Relaxed structures: Pm-3m LaAlO3(110) on C2/c BiO2(100)

3 cells of LaAlO3(110) on 2 of BiO2(100), with [1-10] along [010]; the film is strained by −1.8% and −3.2% in the plane and +1.3% along its normal. The learned potential PET-MAD placed the film on the substrate, for up to three pairs of terminations. DFT then relaxed up to 6 Å on each side of the interface, with the rest of the substrate held and the rest of the film rigid, and the same atoms of each slab alone.

The interface (21 Al, 32 Bi, 21 La and 127 O atoms), relaxed in r2SCAN+rVV10:
201
Lattice="5.1653 0 0 0 11.1246 0 0 0 56" pbc="T T F"
Bi 3.697 1.939 6.636
Bi 3.697 7.501 6.636
O 4.634 3.796 7.104
O 4.634 9.358 7.104
O 0.402 1.126 7.167
O 0.402 6.689 7.167
O 2.357 3.048 8.131
O 2.357 8.61 8.131
O 3.01 0.514 8.248
O 3.01 6.077 8.248
Bi 1.235 1.476 9.011
Bi 3.931 4.289 8.96
Bi 1.235 7.038 9.011
Bi 3.931 9.851 8.96
O 4.843 2.612 9.896
O 0.382 5.327 9.851
O 4.843 8.174 9.896
O 0.382 10.889 9.851
O 2.124 1.957 10.824
O 3.03 4.745 10.769
O 2.124 7.52 10.824
O 3.03 10.307 10.769
Bi 3.802 1.066 11.904
Bi 1.363 3.847 11.904
Bi 3.802 6.628 11.904
Bi 1.363 9.41 11.904
O 2.144 0.163 13
O 3.021 2.945 13
O 2.144 5.726 13
O 3.021 8.507 13
O 0.334 2.335 13.974
O 4.831 5.116 13.974
O 0.334 7.897 13.974
O 4.831 10.678 13.974
Bi 1.291 0.657 14.833
Bi 3.874 3.438 14.833
Bi 1.291 6.219 14.833
Bi 3.874 9 14.833
O 2.917 1.76 15.693
O 2.249 4.541 15.693
O 2.917 7.322 15.693
O 2.249 10.103 15.693
O 0.438 1.15 16.667
O 4.727 3.931 16.667
O 0.438 6.712 16.667
O 4.727 9.493 16.667
Bi 3.946 0.247 17.762
Bi 1.22 3.028 17.762
Bi 3.946 5.809 17.762
Bi 1.22 8.591 17.762
O 4.727 2.126 18.858
O 0.438 4.907 18.858
O 4.727 7.688 18.858
O 0.438 10.469 18.858
O 2.249 1.516 19.832
O 2.917 4.297 19.832
O 2.249 7.078 19.832
O 2.917 9.859 19.832
Bi 3.874 2.619 20.692
Bi 1.291 5.4 20.692
Bi 3.874 8.181 20.692
Bi 1.291 10.962 20.692
O 4.831 0.941 21.551
O 0.334 3.722 21.551
O 4.831 6.503 21.551
O 0.334 9.284 21.551
O 2.144 0.331 22.525
O 3.021 3.112 22.525
O 2.144 5.893 22.525
O 3.021 8.675 22.525
Bi 1.363 2.209 23.621
Bi 3.802 4.991 23.621
Bi 1.363 7.772 23.621
Bi 3.802 10.553 23.621
O 3.018 1.293 24.733
O 2.1 4.113 24.703
O 3.041 6.896 24.684
O 2.173 9.633 24.742
O 0.321 6.254 25.647
O 0.324 0.684 25.729
O 4.758 3.488 25.711
O 4.851 9.052 25.698
Bi 1.236 4.555 26.538
Bi 3.904 7.369 26.509
Bi 3.865 1.799 26.577
Bi 1.31 10.138 26.553
O 2.079 2.756 27.237
O 2.811 5.781 27.345
O 2.898 0.12 27.439
O 2.273 8.449 27.431
O 0.457 5.032 28.371
O 4.772 7.769 28.355
O 0.54 10.589 28.419
O 4.567 2.128 28.499
Bi 1.413 6.784 29.019
Bi 1.263 1.444 29.097
La 4.196 9.636 29.928
O 0.156 0.404 30.862
O 0.18 7.894 30.893
O 0.024 4.127 31.107
O 2.087 9.713 31.564
O 1.834 2.233 31.799
O 1.855 6.027 31.771
La 4.255 2.233 32.13
Al 1.522 4.139 32.119
Al 1.534 0.261 32.163
La 4.272 6.043 32.15
Al 1.544 8.027 32.161
O 3.017 4.138 33.238
O 2.87 0.435 33.437
O 2.893 7.843 33.413
O 0.389 0.427 33.509
O 0.414 7.846 33.527
O 0.5 4.149 33.608
O 4.214 2.286 34.748
O 4.21 5.997 34.749
Al 4.204 0.382 34.753
La 1.649 2.242 34.849
Al 4.233 4.14 34.796
Al 4.208 7.901 34.753
La 1.651 6.038 34.858
La 1.651 9.706 34.859
O 4.214 9.703 34.958
O 2.88 4.14 36.087
O 0.34 0.467 36.173
O 2.925 0.459 36.159
O 0.282 4.143 36.225
O 0.333 7.814 36.181
O 2.918 7.826 36.151
Al 1.641 0.434 37.517
O 1.639 2.288 37.517
La 4.223 2.288 37.517
Al 1.641 4.142 37.517
O 1.639 5.996 37.517
La 4.223 5.996 37.517
Al 1.641 7.85 37.517
O 1.639 9.704 37.517
La 4.223 9.704 37.517
O 0.35 0.434 38.868
O 2.932 0.434 38.87
O 0.35 4.142 38.868
O 2.932 4.142 38.87
O 2.932 7.85 38.87
O 0.35 7.85 38.868
Al 4.224 0.434 40.221
La 1.64 2.288 40.221
O 4.221 2.288 40.221
Al 4.224 4.142 40.221
La 1.64 5.996 40.221
O 4.221 5.996 40.221
Al 4.224 7.85 40.221
La 1.64 9.704 40.221
O 4.221 9.704 40.221
O 0.35 0.434 41.573
O 2.933 0.434 41.572
O 0.35 4.142 41.573
O 2.933 4.142 41.572
O 0.35 7.85 41.573
O 2.933 7.85 41.572
Al 1.641 0.434 42.925
O 1.639 2.288 42.925
La 4.223 2.288 42.925
Al 1.641 4.142 42.925
O 1.639 5.996 42.925
La 4.223 5.996 42.925
Al 1.641 7.85 42.925
O 1.639 9.704 42.925
La 4.223 9.704 42.925
O 0.308 0.433 44.226
O 0.308 4.141 44.226
O 0.308 7.849 44.226
O 2.9 0.433 44.306
O 2.9 4.142 44.306
O 2.9 7.85 44.306
Al 4.216 0.433 45.635
La 1.656 2.29 45.595
O 4.209 2.287 45.624
Al 4.216 4.141 45.635
La 1.656 5.998 45.595
O 4.209 5.996 45.624
Al 4.216 7.85 45.635
La 1.656 9.706 45.595
O 4.209 9.704 45.624
O 0.44 0.432 46.838
O 0.44 4.14 46.838
O 0.44 7.849 46.838
O 2.969 0.434 47.088
O 2.969 4.142 47.088
O 2.969 7.85 47.088
Al 1.506 0.435 48.288
Al 1.506 4.143 48.288
Al 1.506 7.852 48.288
La 4.28 2.291 48.385
La 4.28 5.999 48.385
La 4.28 9.707 48.385
O 1.81 2.289 48.51
O 1.81 5.997 48.51
O 1.81 9.705 48.51
O 0.035 0.434 49.386
O 0.035 4.142 49.386
O 0.035 7.85 49.386

The strained slab of Pm-3m LaAlO3(110) alone (21 Al, 21 La and 63 O atoms), relaxed in r2SCAN+rVV10:
105
Lattice="5.1653 0 0 0 11.1246 0 0 0 32" pbc="T T F"
O 0.043 0.451 6.824
O 0.043 4.159 6.824
O 0.043 7.867 6.824
O 1.796 2.305 7.718
O 1.796 6.014 7.719
O 1.796 9.722 7.718
La 4.259 2.305 7.787
La 4.259 6.013 7.788
La 4.259 9.722 7.787
Al 1.495 0.451 7.927
Al 1.495 4.159 7.928
Al 1.495 7.868 7.928
O 2.967 0.451 9.107
O 2.967 4.159 9.106
O 2.967 7.868 9.106
O 0.436 0.451 9.376
O 0.437 4.159 9.376
O 0.437 7.868 9.376
Al 4.21 0.451 10.575
La 1.647 2.305 10.608
O 4.199 2.305 10.582
Al 4.21 4.159 10.575
La 1.647 6.014 10.608
O 4.199 6.014 10.581
Al 4.21 7.868 10.575
La 1.647 9.722 10.608
O 4.199 9.722 10.582
O 2.887 0.451 11.9
O 2.886 4.16 11.899
O 2.886 7.868 11.899
O 0.296 0.451 11.991
O 0.295 4.16 11.991
O 0.296 7.867 11.991
Al 1.633 0.451 13.296
O 1.631 2.305 13.297
La 4.215 2.305 13.296
Al 1.633 4.159 13.296
O 1.631 6.014 13.297
La 4.215 6.013 13.296
Al 1.633 7.868 13.296
O 1.631 9.722 13.297
La 4.215 9.721 13.296
O 0.342 0.451 14.648
O 2.925 0.451 14.649
O 0.342 4.159 14.648
O 2.925 4.159 14.649
O 0.342 7.868 14.648
O 2.925 7.867 14.649
Al 4.216 0.451 16
La 1.632 2.305 16
O 4.214 2.305 16.001
Al 4.216 4.159 16
La 1.632 6.013 16
O 4.214 6.014 16.001
Al 4.216 7.868 16
La 1.632 9.721 16
O 4.214 9.722 16.001
O 0.342 0.451 17.353
O 2.925 0.451 17.352
O 0.342 4.159 17.353
O 2.925 4.159 17.352
O 0.342 7.867 17.353
O 2.925 7.868 17.352
Al 1.633 0.451 18.704
O 1.631 2.305 18.704
La 4.215 2.305 18.704
Al 1.633 4.159 18.704
O 1.631 6.014 18.704
La 4.215 6.013 18.704
Al 1.633 7.868 18.704
O 1.631 9.722 18.704
La 4.215 9.721 18.704
O 0.301 0.45 20.005
O 0.301 4.158 20.005
O 0.301 7.867 20.005
O 2.893 0.451 20.085
O 2.893 4.159 20.085
O 2.893 7.867 20.085
Al 4.208 0.451 21.414
La 1.648 2.307 21.374
O 4.201 2.305 21.404
Al 4.208 4.159 21.414
La 1.648 6.016 21.374
O 4.201 6.013 21.404
Al 4.208 7.867 21.414
La 1.648 9.724 21.374
O 4.201 9.721 21.404
O 0.432 0.449 22.617
O 0.432 4.158 22.617
O 0.432 7.866 22.617
O 2.961 0.451 22.867
O 2.961 4.159 22.867
O 2.961 7.867 22.867
Al 1.498 0.452 24.068
Al 1.498 4.161 24.068
Al 1.498 7.869 24.068
La 4.272 2.308 24.164
La 4.272 6.016 24.164
La 4.272 9.725 24.164
O 1.803 2.306 24.289
O 1.803 6.014 24.289
O 1.803 9.723 24.289
O 0.027 0.451 25.165
O 0.027 4.16 25.165
O 0.027 7.868 25.165
